Relaxed structures: CdBr2 on MoSTe

In the stack, the two sheets are strained by up to about 3% to share a cell.

The stack (Br6Cd3Mo4S4Te4), relaxed in r2SCAN+rVV10:
21
Lattice="6.8046 0 0 -3.4023 5.8929 0 0 0 24.2699" pbc="T T F"
S 0 1.965 7.017
S 3.403 1.965 7.018
S -1.7 4.911 7.016
S 1.702 4.909 7.017
Mo -0.001 0.001 8.469
Mo 3.405 0.002 8.47
Mo -1.702 2.947 8.471
Mo 1.702 2.943 8.472
Te -0.004 1.964 10.342
Te 3.404 1.965 10.345
Te -1.699 4.917 10.335
Te 1.703 4.905 10.339
Br 4.845 0.175 14.089
Br 1.447 2.135 14.086
Br -1.961 4.092 14.094
Cd 0.309 0.171 15.698
Cd 3.711 2.135 15.697
Cd 0.31 4.099 15.698
Br 2.576 0.169 17.291
Br -0.824 2.134 17.292
Br 2.576 4.099 17.292
